Relaxed structures from a DFT study of these cases:
- dimethylbis(methylcyclopentadienyl)hafnium adsorbed on a full inhibitor layer of acetylacetone (enol) (bound by Hacac + NH2* → C5H7O2* + NH3; 3.4 per nm²) on amorphous Si3N4 with 4.3 NH2 and 4.3 NH per nm²
- the reaction [C5H7O2]* + Hf(MeCp)2Me2 → Me* + [C5H7O2]Hf(MeCp)2Me (Hf(MeCp)2Me2 = dimethylbis(methylcyclopentadienyl)hafnium) at a full inhibitor layer of acetylacetone (enol) (bound by Hacac + NH2* → C5H7O2* + NH3; 3.4 per nm²) on amorphous Si3N4 with 4.3 NH2 and 4.3 NH per nm²
- the reaction N-H* + Hf(MeCp)2Me2 → N-Hf(MeCp)2Me* + CH4 (Hf(MeCp)2Me2 = dimethylbis(methylcyclopentadienyl)hafnium) at a full inhibitor layer of acetylacetone (enol) (bound by Hacac + NH2* → C5H7O2* + NH3; 3.4 per nm²) on amorphous Si3N4 with 4.3 NH2 and 4.3 NH per nm²
- dimethylbis(methylcyclopentadienyl)hafnium adsorbed on a full inhibitor layer of acetylacetone (enol) (bound by Hacac + NH2* → C5H7O2* + NH3; 3.4 per nm²), less one molecule per cell, on amorphous Si3N4 with 4.3 NH2 and 4.3 NH per nm²
- the reaction N-H* + Hf(MeCp)2Me2 → N-Hf(MeCp)2Me* + CH4 (Hf(MeCp)2Me2 = dimethylbis(methylcyclopentadienyl)hafnium) at a full inhibitor layer of acetylacetone (enol) (bound by Hacac + NH2* → C5H7O2* + NH3; 3.4 per nm²), less one molecule per cell, on amorphous Si3N4 with 4.3 NH2 and 4.3 NH per nm²
- the reaction [C5H7O2]* + Hf(MeCp)2Me2 → Me* + [C5H7O2]Hf(MeCp)2Me (Hf(MeCp)2Me2 = dimethylbis(methylcyclopentadienyl)hafnium) at a full inhibitor layer of acetylacetone (enol) (bound by Hacac + NH2* → C5H7O2* + NH3; 3.4 per nm²), less one molecule per cell, on amorphous Si3N4 with 4.3 NH2 and 4.3 NH per nm²

They can include metastable forms and reference structures, such as a clean host or a free molecule. Learned potentials proposed many of the starting structures, and made any amorphous part.

A slab (C34H68HfN42O8Si31), relaxed in r2SCAN+rVV10 with the first 39 atoms held:
184
Lattice="10.7284 0 0 0.5929 10.8538 0 0 0 30" pbc="T T F"
H 2.188 4.547 6
H 5.754 2.33 6.18
H 10.494 4.261 6.169
H 3.997 7.335 6.398
H 6.981 8.052 6.418
H 3.483 2.948 6.589
H 6.258 10.457 6.727
H 5.228 4.859 6.786
Si 1.007 4.577 6.898
H 1.956 8.568 7.009
H 10.335 1.802 7.178
N 3.734 6.919 7.282
Si 5.192 1.868 7.478
N 3.711 2.662 7.536
N 8.811 6.255 7.483
H 2.967 10.382 7.474
N 5.474 0.144 7.553
H 8.732 0.884 7.606
H 11.187 8.916 7.608
N 0.959 6.191 7.706
Si 7.428 7.49 7.714
N 8.138 0.096 7.828
Si 4.791 5.75 7.882
Si 2.231 7.385 7.867
N 10.335 8.554 8.019
N 1.193 3.546 8.275
Si 10.277 6.88 8.401
N 3.258 10.443 8.433
Si 10.619 2.415 8.501
N 6.178 6.616 8.522
Si 6.697 0.455 8.707
N 6.376 2.136 8.839
Si 2.889 3.427 8.774
Si 9.291 9.658 8.783
Si 8.696 4.95 8.914
N 7.897 8.588 8.904
N 9.094 3.269 8.985
N 3.942 4.813 9.137
N 2.371 7.853 9.543
N 0.547 1.133 9.548
Si 2.267 0.798 9.612
Si 3.49 9.264 9.636
Si 7.495 3.026 9.838
N 9.793 5.967 9.787
N 7.275 4.739 9.897
N 3.072 2.273 10.004
N 4.988 8.639 10.02
Si 6.647 8.92 10.044
Si 6.426 6.2 10.215
N 7.116 10.531 10.348
N 9.66 10.515 10.312
Si 3.931 5.1 10.824
N 3.435 10.571 10.803
Si 10.545 0.253 10.887
Si 1.966 7.077 11.11
N 7.051 7.584 11.09
N 5.014 6.293 11.244
N 2.314 5.344 11.323
N 7.775 2.435 11.45
Si 10.025 5.755 11.45
Si 8.443 10.348 11.512
Si 3.67 2.453 11.617
N 4.658 3.796 11.6
Si 4.707 7.955 11.635
N 0.981 9.68 11.628
N 11.107 7.056 11.742
N 10.513 4.11 11.78
N 3.04 7.99 12.144
N 4.758 1.272 12.198
N 10.507 1.359 12.241
Si 9.434 2.76 12.277
Si 1.417 4.228 12.336
Si 4.399 10.703 12.256
Si 10.654 8.57 12.431
N 8.97 8.864 12.366
Si 6.456 1.726 12.534
H 5.091 4.065 12.473
N 8.729 6.034 12.538
Si 7.931 7.519 12.521
N 2.228 2.71 12.591
N 5.295 9.281 12.602
N 7.43 0.395 12.917
Si 2.159 9.353 12.868
Si 1.28 1.373 13.193
H 8.527 5.291 13.201
N 2.956 10.836 13.304
H 5.319 9.086 13.606
O 6.228 2.862 13.738
H 7.748 10.659 13.694
H 3.666 5.984 13.774
N 9.05 3.2 13.87
O 1.174 4.855 13.889
O 6.991 7.59 13.911
N 0.878 8.781 13.883
H 3.751 4.259 14.209
H 9.757 3.691 14.413
H 8.629 2.497 14.461
H 6.24 5.217 14.497
C 3.449 5.252 14.557
H 1.005 8.085 14.608
H 9.507 0.081 14.812
O 0.762 1.623 14.751
C 1.998 5.221 14.864
H 9.301 8.571 14.943
O 5.596 0.271 14.993
C 6.359 3.153 15.029
H 9.29 6.815 15.077
O 4.404 8.131 15.055
H 3.418 1.738 15.189
C 7.372 7.735 15.188
C 6.642 4.591 15.293
H 7.725 4.744 15.334
H 4.025 5.51 15.44
C 8.831 7.731 15.459
C 1.456 1.236 15.845
C 9.287 0.186 15.875
C 5.819 0.901 16.03
C 2.758 1.922 16.041
O 10.031 4.757 16.046
H 9.156 1.252 16.072
C 6.238 2.281 16.067
H 2.585 3.001 16.103
C 1.534 5.551 16.102
C 5.029 7.98 16.105
H 8.963 10.508 16.124
C 6.468 7.866 16.197
H 6.231 4.903 16.252
H 9.046 7.834 16.519
C 10.916 5.406 16.61
C 0.977 0.316 16.711
C 11.005 10.507 16.719
H 2.269 5.949 16.79
H 3.249 1.591 16.954
H 6.392 2.715 17.048
H 6.893 7.89 17.193
H 3.254 8.234 17.29
H 5.306 10.474 17.321
C 5.605 0.242 17.372
C 4.277 7.88 17.416
H 1.627 0.039 17.532
O 10.809 9.569 17.496
H 7.048 10.443 17.59
H 4.257 6.832 17.737
H 9.417 3.082 17.821
C 10.639 6.079 17.93
H 10.94 7.13 17.908
H 5.523 0.966 18.182
H 9.582 5.997 18.171
H 4.775 8.433 18.215
H 1.154 2.414 18.539
C 8.779 2.795 18.646
H 8.898 0.559 18.674
H 0.488 5.594 18.722
C 8.499 1.473 19.088
H 2.271 4.636 19.439
H 8.038 4.758 19.395
C 8.032 3.681 19.456
H 0.347 0.071 19.598
C 1.145 2.161 19.59
C 0.719 0.923 20.146
C 7.583 1.54 20.166
H 6.035 0.08 20.371
C 7.311 2.911 20.396
C 2.278 4.317 20.483
C 1.599 2.997 20.639
H 3.325 4.238 20.79
H 10.191 5.473 20.811
C 6.962 0.38 20.87
Hf 9.791 2.598 20.904
H 8.219 10.368 20.874
H 1.818 5.1 21.087
H 6.681 3.299 21.184
C 0.893 1.006 21.545
C 9.915 4.735 21.57
C 1.41 2.285 21.848
H 6.714 0.624 21.902
H 8.931 5.033 21.952
H 0.645 0.24 22.262
H 10.63 4.836 22.395
H 1.626 2.663 22.837
H 8.937 0.738 22.937
C 9.062 1.824 22.877
H 8.099 2.271 23.147
H 9.783 2.098 23.655

A slab (C34H68HfN42O8Si31), relaxed in r2SCAN+rVV10 with the first 39 atoms held:
184
Lattice="10.7284 0 0 0.5929 10.8538 0 0 0 30" pbc="T T F"
H 2.188 4.547 6
H 5.754 2.33 6.18
H 10.494 4.261 6.169
H 3.997 7.335 6.398
H 6.981 8.052 6.418
H 3.483 2.948 6.589
H 6.258 10.457 6.727
H 5.228 4.859 6.786
Si 1.007 4.577 6.898
H 1.956 8.568 7.009
H 10.335 1.802 7.178
N 3.734 6.919 7.282
Si 5.192 1.868 7.478
N 3.711 2.662 7.536
N 8.811 6.255 7.483
H 2.967 10.382 7.474
N 5.474 0.144 7.553
H 8.732 0.884 7.606
H 11.187 8.916 7.608
N 0.959 6.191 7.706
Si 7.428 7.49 7.714
N 8.138 0.096 7.828
Si 4.791 5.75 7.882
Si 2.231 7.385 7.867
N 10.335 8.554 8.019
N 1.193 3.546 8.275
Si 10.277 6.88 8.401
N 3.258 10.443 8.433
Si 10.619 2.415 8.501
N 6.178 6.616 8.522
Si 6.697 0.455 8.707
N 6.376 2.136 8.839
Si 2.889 3.427 8.774
Si 9.291 9.658 8.783
Si 8.696 4.95 8.914
N 7.897 8.588 8.904
N 9.094 3.269 8.985
N 3.942 4.813 9.137
N 2.371 7.853 9.543
N 0.546 1.133 9.55
Si 2.267 0.798 9.61
Si 3.49 9.263 9.635
Si 7.495 3.026 9.839
N 9.792 5.968 9.788
N 7.275 4.739 9.897
N 3.074 2.272 10.001
N 4.988 8.638 10.017
Si 6.647 8.919 10.044
Si 6.427 6.201 10.216
N 7.115 10.531 10.349
N 9.659 10.513 10.314
Si 3.931 5.101 10.824
N 3.435 10.572 10.8
Si 10.544 0.253 10.889
Si 1.965 7.078 11.11
N 7.054 7.584 11.09
N 5.015 6.293 11.245
N 2.314 5.346 11.324
N 7.775 2.439 11.452
Si 10.023 5.758 11.452
Si 8.442 10.345 11.515
Si 3.671 2.455 11.614
N 4.661 3.796 11.598
Si 4.706 7.956 11.634
N 0.979 9.681 11.633
N 11.106 7.058 11.741
N 10.511 4.113 11.782
N 3.041 7.992 12.142
N 4.758 1.274 12.201
N 10.507 1.361 12.243
Si 4.399 10.704 12.25
Si 9.436 2.763 12.281
Si 1.416 4.233 12.341
Si 10.652 8.569 12.436
N 8.968 8.864 12.374
Si 6.458 1.727 12.53
H 5.087 4.068 12.474
N 8.728 6.037 12.543
Si 7.925 7.52 12.528
N 2.229 2.713 12.583
N 5.299 9.285 12.595
N 7.428 0.395 12.917
Si 2.16 9.349 12.872
Si 1.285 1.375 13.186
H 8.536 5.297 13.213
N 2.958 10.836 13.297
H 5.314 9.086 13.598
O 6.222 2.847 13.748
H 7.751 10.663 13.699
H 3.669 5.945 13.804
N 9.055 3.195 13.877
O 1.171 4.852 13.893
O 6.97 7.586 13.907
N 0.88 8.775 13.886
H 3.754 4.213 14.206
H 9.755 3.699 14.42
H 6.254 5.213 14.45
H 8.649 2.484 14.469
C 3.453 5.198 14.573
H 1.008 8.076 14.608
H 9.536 0.068 14.793
O 0.802 1.633 14.755
C 2.001 5.166 14.886
C 6.386 3.16 15.027
O 4.349 8.129 14.99
H 9.259 8.555 14.983
O 5.666 0.26 15.073
H 3.471 1.702 15.099
H 9.229 6.802 15.145
C 7.316 7.739 15.194
C 6.647 4.608 15.267
H 7.727 4.771 15.33
H 4.032 5.439 15.459
C 8.768 7.727 15.5
C 1.526 1.18 15.805
C 9.344 0.181 15.861
C 2.848 1.832 15.988
C 5.937 0.909 16.086
H 9.254 1.252 16.056
C 6.315 2.3 16.081
H 2.696 2.905 16.142
O 10.007 4.783 16.071
C 1.551 5.454 16.137
C 4.948 7.994 16.057
H 9.013 10.526 16.127
H 6.212 4.937 16.209
C 6.387 7.877 16.179
C 1.053 0.236 16.646
C 10.925 5.368 16.65
H 8.96 7.841 16.563
C 11.065 10.459 16.672
H 3.377 1.421 16.846
H 2.303 5.794 16.838
H 6.483 2.759 17.048
H 6.788 7.914 17.184
H 3.12 8.169 17.171
C 5.841 0.259 17.449
C 4.166 7.926 17.351
O 10.868 9.503 17.424
H 5.627 10.384 17.443
H 2.321 10.751 17.421
H 7.364 10.575 17.661
H 4.237 6.915 17.768
H 10.86 7.138 17.848
H 8.901 3.395 17.965
C 10.694 6.061 17.966
H 1.161 2.374 18.143
H 4.577 8.592 18.113
H 5.69 0.984 18.251
H 9.679 5.881 18.315
H 9.114 1.701 18.408
H 0.677 5.707 18.716
C 9.061 2.715 18.808
H 3.04 0.798 19.018
C 0.905 2.887 19.056
H 1.624 9.87 19.341
H 8.195 2.767 19.47
C 10.314 3.091 19.527
H 2.883 3.534 19.87
C 2.706 0.369 19.952
C 1.808 3.501 19.965
C 2.25 10.287 20.119
H 9.333 0.082 20.217
H 4.641 2.216 20.641
C 10.413 3.797 20.748
C 1.047 4.066 21.012
C 9.553 0.605 21.156
C 3.236 0.7 21.224
Hf 0.85 1.56 21.165
H 8.744 1.32 21.334
H 9.581 4.067 21.383
C 4.404 1.59 21.502
C 2.138 10.024 21.504
H 5.294 0.997 21.728
H 1.436 4.579 21.878
H 10.1 10.704 21.949
H 1.419 9.362 21.962
C 3.101 10.803 22.182
H 4.226 2.244 22.358
H 3.261 10.832 23.248
C 0.846 2.137 23.333
H 10.806 2.887 23.544
H 1.795 2.537 23.707
H 0.619 1.252 23.938

A slab (C34H68HfN42O8Si31), relaxed in r2SCAN+rVV10 with the first 39 atoms held:
184
Lattice="10.7284 0 0 0.5929 10.8538 0 0 0 30" pbc="T T F"
H 2.188 4.547 6
H 5.754 2.33 6.18
H 10.494 4.261 6.169
H 3.997 7.335 6.398
H 6.981 8.052 6.418
H 3.483 2.948 6.589
H 6.258 10.457 6.727
H 5.228 4.859 6.786
Si 1.007 4.577 6.898
H 1.956 8.568 7.009
H 10.335 1.802 7.178
N 3.734 6.919 7.282
Si 5.192 1.868 7.478
N 3.711 2.662 7.536
N 8.811 6.255 7.483
H 2.967 10.382 7.474
N 5.474 0.144 7.553
H 8.732 0.884 7.606
H 11.187 8.916 7.608
N 0.959 6.191 7.706
Si 7.428 7.49 7.714
N 8.138 0.096 7.828
Si 4.791 5.75 7.882
Si 2.231 7.385 7.867
N 10.335 8.554 8.019
N 1.193 3.546 8.275
Si 10.277 6.88 8.401
N 3.258 10.443 8.433
Si 10.619 2.415 8.501
N 6.178 6.616 8.522
Si 6.697 0.455 8.707
N 6.376 2.136 8.839
Si 2.889 3.427 8.774
Si 9.291 9.658 8.783
Si 8.696 4.95 8.914
N 7.897 8.588 8.904
N 9.094 3.269 8.985
N 3.942 4.813 9.137
N 2.371 7.853 9.543
N 0.546 1.133 9.548
Si 2.267 0.798 9.613
Si 3.489 9.265 9.637
Si 7.495 3.026 9.84
N 9.794 5.967 9.786
N 7.275 4.739 9.897
N 3.07 2.273 10.004
N 4.987 8.64 10.021
Si 6.646 8.92 10.044
Si 6.426 6.2 10.216
N 7.116 10.531 10.347
N 9.661 10.514 10.311
Si 3.932 5.099 10.824
N 3.433 10.571 10.805
Si 10.543 0.256 10.887
Si 1.966 7.076 11.109
N 7.051 7.585 11.09
N 5.014 6.293 11.244
N 2.314 5.344 11.32
Si 10.026 5.755 11.449
N 7.773 2.437 11.452
Si 8.444 10.347 11.51
Si 3.669 2.452 11.617
N 4.657 3.794 11.6
Si 4.706 7.955 11.636
N 0.98 9.683 11.628
N 11.107 7.056 11.739
N 10.514 4.11 11.779
N 3.039 7.99 12.144
N 4.758 1.271 12.194
N 10.503 1.362 12.24
Si 9.431 2.764 12.279
Si 1.418 4.228 12.333
Si 4.399 10.703 12.261
Si 10.654 8.57 12.429
N 8.971 8.862 12.363
Si 6.455 1.722 12.537
H 5.097 4.063 12.47
N 8.729 6.033 12.536
Si 7.932 7.517 12.52
N 2.227 2.708 12.592
N 5.292 9.278 12.606
N 7.434 0.393 12.914
Si 2.158 9.353 12.868
Si 1.275 1.372 13.194
H 8.53 5.289 13.201
N 2.954 10.837 13.308
H 5.326 9.089 13.61
O 6.243 2.86 13.74
H 3.692 5.976 13.729
H 7.756 10.655 13.691
N 9.051 3.223 13.869
O 1.186 4.863 13.883
O 6.996 7.585 13.913
N 0.879 8.777 13.882
H 3.763 4.257 14.186
H 9.77 3.703 14.408
H 8.614 2.534 14.465
H 6.271 5.196 14.545
C 3.473 5.257 14.522
H 1.009 8.075 14.599
O 0.729 1.618 14.744
H 9.509 0.004 14.811
C 2.024 5.243 14.841
O 5.537 0.255 14.91
H 9.312 8.563 14.93
C 6.325 3.122 15.043
H 9.308 6.806 15.059
O 4.419 8.118 15.093
H 3.362 1.792 15.224
C 7.389 7.718 15.188
C 6.636 4.548 15.343
H 7.72 4.68 15.415
H 4.055 5.521 15.398
C 8.85 7.719 15.446
C 9.252 0.172 15.858
C 1.398 1.296 15.872
C 5.691 0.866 15.971
H 9.095 1.245 15.982
C 2.689 2.004 16.059
C 6.133 2.235 16.058
H 2.505 3.082 16.071
O 10.07 4.811 16.069
C 1.577 5.597 16.078
C 5.055 7.944 16.132
H 8.931 10.493 16.114
C 6.495 7.833 16.206
H 6.204 4.853 16.294
H 9.07 7.82 16.505
C 10.966 5.465 16.608
C 0.906 0.418 16.773
H 2.324 5.998 16.75
C 10.953 10.569 16.765
H 3.169 1.719 16.992
H 6.247 2.647 17.053
H 5.05 10.444 17.137
H 6.93 7.846 17.198
C 5.36 0.184 17.275
H 3.3 8.185 17.351
C 4.322 7.822 17.452
H 6.768 10.356 17.533
H 1.538 0.191 17.624
O 10.762 9.653 17.569
H 9.521 2.926 17.658
H 4.301 6.768 17.755
C 10.724 6.162 17.922
H 11.04 7.209 17.88
H 5.237 0.886 18.098
H 9.672 6.105 18.189
H 4.836 8.359 18.252
C 8.732 2.76 18.376
H 8.71 0.542 18.67
H 7.987 4.826 18.745
H 0.579 5.678 18.709
H 1.118 2.614 18.817
C 8.301 1.514 18.902
C 7.912 3.766 18.939
H 0.132 0.247 19.639
C 7.229 1.768 19.788
C 0.913 2.334 19.841
C 6.974 3.16 19.808
H 4.986 3.937 19.909
H 2.073 4.804 19.989
C 0.393 1.083 20.272
H 6.696 1.029 20.368
C 5.873 3.848 20.545
H 9.84 5.588 20.682
Hf 9.346 2.744 20.773
H 6.157 4.856 20.85
C 1.164 3.137 20.981
C 1.86 4.458 21.002
H 5.577 3.29 21.434
C 9.364 4.898 21.386
H 2.816 4.369 21.523
H 1.281 5.23 21.512
H 8.341 5.258 21.534
C 0.297 1.125 21.679
C 0.751 2.393 22.111
H 10.645 0.34 22.314
H 9.887 5.005 22.343
H 8.093 0.932 22.621
C 8.286 2.01 22.607
H 7.317 2.506 22.724
H 0.78 2.739 23.135
H 8.879 2.235 23.5

A slab (C29H63HfN43O6Si31), relaxed in r2SCAN+rVV10 with the first 39 atoms held:
173
Lattice="10.7284 0 0 0.5929 10.8538 0 0 0 30" pbc="T T F"
H 2.188 4.547 6
H 5.754 2.33 6.18
H 10.494 4.261 6.169
H 3.997 7.335 6.398
H 6.981 8.052 6.418
H 3.483 2.948 6.589
H 6.258 10.457 6.727
H 5.228 4.859 6.786
Si 1.007 4.577 6.898
H 1.956 8.568 7.009
H 10.335 1.802 7.178
N 3.734 6.919 7.282
Si 5.192 1.868 7.478
N 3.711 2.662 7.536
N 8.811 6.255 7.483
H 2.967 10.382 7.474
N 5.474 0.144 7.553
H 8.732 0.884 7.606
H 11.187 8.916 7.608
N 0.959 6.191 7.706
Si 7.428 7.49 7.714
N 8.138 0.096 7.828
Si 4.791 5.75 7.882
Si 2.231 7.385 7.867
N 10.335 8.554 8.019
N 1.193 3.546 8.275
Si 10.277 6.88 8.401
N 3.258 10.443 8.433
Si 10.619 2.415 8.501
N 6.178 6.616 8.522
Si 6.697 0.455 8.707
N 6.376 2.136 8.839
Si 2.889 3.427 8.774
Si 9.291 9.658 8.783
Si 8.696 4.95 8.914
N 7.897 8.588 8.904
N 9.094 3.269 8.985
N 3.942 4.813 9.137
N 2.371 7.853 9.543
N 0.55 1.139 9.549
Si 2.267 0.796 9.614
Si 3.491 9.26 9.631
Si 7.498 3.024 9.843
N 9.78 5.977 9.79
N 7.276 4.739 9.896
N 3.065 2.272 10.011
N 4.986 8.624 10.003
Si 6.643 8.923 10.038
Si 6.426 6.196 10.216
N 7.108 10.535 10.336
N 9.654 10.547 10.296
Si 3.935 5.087 10.831
N 3.433 10.561 10.803
Si 10.538 0.268 10.88
Si 1.974 7.072 11.104
N 7.038 7.589 11.101
N 5.017 6.283 11.25
N 2.315 5.342 11.32
Si 10.019 5.764 11.446
N 7.789 2.445 11.455
Si 8.439 10.364 11.497
Si 3.657 2.45 11.633
N 4.643 3.786 11.609
Si 4.723 7.948 11.624
N 0.984 9.685 11.593
N 0.389 7.053 11.735
N 10.496 4.118 11.787
N 3.051 7.995 12.138
N 4.735 1.267 12.24
N 10.498 1.36 12.247
Si 9.424 2.764 12.291
Si 1.408 4.237 12.332
N 8.993 8.881 12.301
Si 4.381 10.707 12.259
Si 10.658 8.577 12.401
H 5.135 3.977 12.48
N 8.715 6.041 12.542
Si 7.966 7.549 12.508
Si 6.459 1.751 12.554
N 2.211 2.72 12.611
N 5.266 9.283 12.592
Si 2.15 9.362 12.836
N 7.387 0.368 12.898
Si 1.264 1.377 13.206
N 2.939 10.838 13.308
H 8.943 5.657 13.457
H 5.805 9.294 13.451
H 7.794 10.647 13.715
N 6.201 2.859 13.831
N 9.056 3.099 13.934
O 1.137 4.914 13.852
H 6.228 5.416 13.866
H 3.574 6.189 13.885
N 0.877 8.784 13.853
O 7.205 7.868 13.956
H 7.066 3.222 14.227
H 9.632 3.804 14.384
H 3.706 4.491 14.353
H 9.022 2.281 14.529
H 5.551 2.546 14.538
H 0.974 8.085 14.577
C 3.325 5.466 14.67
O 0.724 1.607 14.759
C 1.852 5.421 14.841
H 10.27 10.768 14.809
C 6.544 5.759 14.853
C 6.526 7.234 14.909
H 7.569 5.411 15.001
O 6.262 10.191 15.218
H 3.385 1.691 15.341
O 9.693 5.582 15.396
H 5.909 5.313 15.612
H 3.81 5.763 15.596
C 9.883 10.779 15.826
C 1.367 1.346 15.916
H 2.531 3.122 15.942
C 5.875 7.936 15.878
H 9.114 10.016 15.942
H 8.839 0.904 16.014
C 1.244 5.895 15.969
C 5.786 9.376 16.014
C 2.67 2.048 16.092
C 10.548 5.938 16.216
H 6.082 1.848 16.646
H 7.843 3.906 16.575
H 5.369 7.346 16.632
H 1.895 6.27 16.748
C 10.969 10.552 16.834
C 0.854 0.524 16.858
H 3.928 9.753 16.979
H 3.083 1.881 17.085
C 4.995 9.861 17.203
C 6.924 1.999 17.304
C 7.848 3.071 17.261
H 4.757 3.869 17.28
H 4.61 0.059 17.385
C 10.115 6.487 17.547
H 10.225 7.579 17.546
H 5.581 5.365 17.713
H 9.069 6.236 17.72
O 10.845 9.683 17.698
H 1.448 0.392 17.755
C 5.123 4.46 18.125
H 5.2 9.274 18.1
C 8.796 2.859 18.289
C 7.302 1.141 18.358
H 10.742 6.111 18.359
H 9.641 3.495 18.511
H 6.805 0.225 18.641
H 4.257 4.781 18.716
H 6.909 7.114 18.927
C 8.464 1.665 18.979
H 4.557 1.362 19.341
Hf 6.577 3.31 19.404
H 5.252 6.923 19.517
H 9.751 0.119 19.675
C 6.302 6.925 19.814
H 8.839 5.448 19.993
C 9.249 1.007 20.068
C 5.06 1.849 20.185
H 10.014 1.676 20.463
C 7.972 5.063 20.506
C 6.682 5.646 20.484
H 6.451 7.766 20.498
H 5.472 1.044 20.805
H 4.295 2.353 20.783
H 8.612 0.687 20.895
C 5.851 4.846 21.303
C 7.941 3.932 21.366
H 4.793 5 21.459
H 8.777 3.295 21.607
C 6.626 3.805 21.861
H 6.266 3.029 22.518

A slab (C29H63HfN43O6Si31), relaxed in r2SCAN+rVV10 with the first 39 atoms held:
173
Lattice="10.7284 0 0 0.5929 10.8538 0 0 0 30" pbc="T T F"
H 2.188 4.547 6
H 5.754 2.33 6.18
H 10.494 4.261 6.169
H 3.997 7.335 6.398
H 6.981 8.052 6.417
H 3.483 2.948 6.589
H 6.258 10.457 6.727
H 5.228 4.859 6.786
Si 1.007 4.577 6.898
H 1.956 8.568 7.009
H 10.335 1.802 7.178
N 3.734 6.919 7.282
Si 5.192 1.868 7.478
N 3.711 2.662 7.536
N 8.811 6.255 7.483
H 2.967 10.382 7.474
N 5.474 0.144 7.553
H 8.732 0.884 7.606
H 11.187 8.916 7.608
N 0.959 6.191 7.706
Si 7.428 7.49 7.714
N 8.138 0.096 7.828
Si 4.791 5.75 7.882
Si 2.231 7.385 7.867
N 10.335 8.554 8.019
N 1.193 3.546 8.275
Si 10.277 6.88 8.401
N 3.258 10.443 8.433
Si 10.619 2.415 8.501
N 6.178 6.616 8.522
Si 6.697 0.455 8.707
N 6.376 2.136 8.839
Si 2.889 3.427 8.774
Si 9.291 9.658 8.783
Si 8.696 4.95 8.914
N 7.897 8.588 8.904
N 9.094 3.269 8.985
N 3.942 4.813 9.137
N 2.371 7.853 9.543
Si 2.255 0.796 9.611
N 0.534 1.131 9.555
Si 3.485 9.263 9.633
Si 7.502 3.027 9.838
N 9.795 5.964 9.79
N 7.275 4.739 9.894
N 3.061 2.267 10.003
N 4.986 8.643 10.012
Si 6.645 8.919 10.039
Si 6.426 6.199 10.215
N 7.107 10.532 10.348
N 9.651 10.505 10.322
Si 3.931 5.096 10.824
N 3.42 10.567 10.801
Si 10.532 0.257 10.9
Si 1.962 7.077 11.107
N 7.05 7.586 11.09
N 5.012 6.294 11.236
N 2.31 5.346 11.312
N 7.803 2.452 11.452
Si 10.023 5.761 11.457
Si 8.427 10.338 11.519
Si 3.662 2.448 11.619
N 4.645 3.786 11.582
Si 4.702 7.955 11.621
N 0.97 9.688 11.647
N 11.102 7.063 11.741
N 10.517 4.126 11.821
N 3.037 7.993 12.139
N 4.745 1.266 12.228
Si 4.388 10.698 12.243
N 10.501 1.365 12.258
Si 9.442 2.771 12.298
H 5.146 3.985 12.447
Si 1.434 4.24 12.351
Si 10.646 8.57 12.444
N 8.958 8.863 12.392
Si 6.462 1.773 12.529
N 8.719 6.037 12.539
Si 7.913 7.518 12.533
N 2.222 2.708 12.601
N 5.288 9.277 12.601
N 7.396 0.395 12.906
Si 2.154 9.347 12.878
Si 1.279 1.369 13.206
H 8.547 5.326 13.241
N 2.956 10.831 13.308
H 3.728 6.061 13.627
H 5.222 9.035 13.597
H 7.816 10.675 13.721
N 6.209 2.924 13.776
N 9.056 3.187 13.924
O 1.268 4.891 13.899
O 6.959 7.568 13.917
N 0.878 8.765 13.893
H 7.057 3.368 14.12
H 3.896 4.364 14.103
H 9.757 3.731 14.429
C 3.575 5.353 14.442
H 8.808 2.399 14.51
H 5.618 2.608 14.533
H 1.014 8.058 14.605
O 0.746 1.588 14.766
C 2.141 5.292 14.819
H 10.136 10.817 14.869
O 4.336 8.31 15.026
H 9.351 8.339 14.967
H 3.415 1.667 15.234
H 9.1 6.616 15.248
C 7.313 7.774 15.194
H 4.19 5.658 15.283
C 8.753 7.614 15.525
C 9.303 0.087 15.926
C 1.434 1.253 15.882
C 2.738 1.945 16.049
H 2.585 3.027 16.002
H 6.009 4.188 16.022
H 9.135 1.15 16.11
O 10.217 4.858 16.092
C 1.736 5.618 16.079
C 4.976 8.261 16.079
H 6.953 1.828 16.214
C 6.409 8.081 16.166
H 8.998 10.38 16.179
H 5.274 1.524 16.633
H 8.945 7.778 16.583
C 0.423 5.436 16.653
H 2.503 6.015 16.732
C 0.967 0.366 16.787
C 11.037 10.472 16.784
C 6.295 1.485 17.021
H 3.2 1.686 17
C 6.054 4.506 17.051
H 6.528 0.434 17.209
H 6.827 8.139 17.164
H 3.192 8.536 17.242
H 8.173 5.133 17.253
C 4.258 8.384 17.401
O 10.903 9.508 17.536
H 1.615 0.143 17.626
H 9.264 3.06 17.736
C 7.196 5.018 17.703
H 3.981 4.13 17.789
C 4.985 4.482 17.978
C 10.982 6.003 18.042
H 11.082 7.093 18.011
H 4.432 7.487 18.004
H 4.668 9.225 17.968
H 10.009 5.733 18.442
C 8.892 2.695 18.7
H 1.036 5.627 18.706
H 9.232 1.66 18.82
Hf 6.652 2.811 18.794
H 7.266 9.678 18.92
C 6.838 5.337 19.041
H 8.853 10.424 19.102
C 5.471 5.011 19.198
H 4.591 0.413 19.277
H 9.407 3.279 19.472
C 7.911 10.218 19.614
H 8.05 6.95 19.76
C 5.294 0.966 19.884
C 6.642 0.599 20.112
H 4.904 5.132 20.11
C 7.711 5.962 20.083
H 8.604 5.37 20.289
H 8.139 9.546 20.447
C 5.029 2.178 20.558
H 4.086 2.702 20.576
C 7.213 1.602 20.93
H 7.167 6.088 21.02
C 6.226 2.579 21.206
H 8.236 1.622 21.273
H 6.358 3.462 21.812
